Relaxed surfaces of ThS (Fm-3m)

Miller indices refer to the conventional cell with roughly a = 5.7 Å. A slab's termination, or an adsorbate's site, needn't be the most stable one. Unless it was free, the lattice is the bulk crystal's, which may come from another functional.

A (100) slab (5 S and 5 Th atoms), relaxed in r2SCAN:
10
Lattice="4.0468 0 0 0 4.0468 0 0 0 27.0661" pbc="T T F"
S 2.023 2.023 7.604
Th 0 0 7.99
Th 2.023 2.023 10.618
S 0 0 10.72
Th 0 0 13.533
S 2.023 2.023 13.533
S 0 0 16.346
Th 2.023 2.023 16.448
Th 0 0 19.077
S 2.023 2.023 19.462

A (100) slab with O added as an adsorbate (1 O, 12 S and 12 Th atoms), relaxed in RPBE with the first 16 atoms held:
25
Lattice="8.1272 0 0 0 8.1272 0 0 0 21.3668" pbc="T T F"
S 2.032 2.032 6.383
S 6.095 2.032 6.383
S 2.032 6.095 6.383
S 6.095 6.095 6.383
Th 0 0 6.712
Th 4.064 0 6.712
Th 0 4.064 6.712
Th 4.064 4.064 6.712
S 0 0 9.433
S 4.064 0 9.433
Th 2.032 2.032 9.433
Th 6.095 2.032 9.433
S 0 4.064 9.433
S 4.064 4.064 9.433
Th 2.032 6.095 9.433
Th 6.095 6.095 9.433
Th 4.064 4.249 12.134
Th 4.064 7.942 12.134
S 2.347 2.032 12.232
S 5.78 2.032 12.232
Th 0 0.263 12.38
Th 0 3.8 12.38
S 1.902 6.095 12.536
S 6.225 6.095 12.536
O 0 2.032 13.692

A (100) slab with O added as an adsorbate (1 O, 12 S and 12 Th atoms), relaxed in RPBE with the first 16 atoms held:
25
Lattice="8.1272 0 0 0 8.1272 0 0 0 21.3668" pbc="T T F"
S 2.032 2.032 6.383
S 6.095 2.032 6.383
S 2.032 6.095 6.383
S 6.095 6.095 6.383
Th 0 0 6.712
Th 4.064 0 6.712
Th 0 4.064 6.712
Th 4.064 4.064 6.712
S 0 0 9.433
S 4.064 0 9.433
Th 2.032 2.032 9.433
Th 6.095 2.032 9.433
S 0 4.064 9.433
S 4.064 4.064 9.433
Th 2.032 6.095 9.433
Th 6.095 6.095 9.433
Th 4.064 0 12.142
Th 0 4.063 12.142
Th 4.064 4.063 12.129
S 2.068 2.068 12.426
S 6.059 2.068 12.426
S 2.068 6.059 12.427
S 6.059 6.059 12.427
Th 0 0 12.713
O 0 0.001 14.616

A (100) slab (12 S and 12 Th atoms), relaxed in RPBE with the first 16 atoms held:
24
Lattice="8.1272 0 0 0 8.1272 0 0 0 21.3668" pbc="T T F"
S 2.032 2.032 6.383
S 6.095 2.032 6.383
S 2.032 6.095 6.383
S 6.095 6.095 6.383
Th 0 0 6.712
Th 4.064 0 6.712
Th 0 4.064 6.712
Th 4.064 4.064 6.712
S 0 0 9.433
S 4.064 0 9.433
Th 2.032 2.032 9.433
Th 6.095 2.032 9.433
S 0 4.064 9.433
S 4.064 4.064 9.433
Th 2.032 6.095 9.433
Th 6.095 6.095 9.433
Th 4.064 -0.001 12.14
Th 0 4.066 12.14
Th 4.064 4.064 12.14
Th 0 8.125 12.14
S 2.031 2.032 12.494
S 6.096 2.032 12.494
S 2.032 6.095 12.493
S 6.095 6.095 12.493
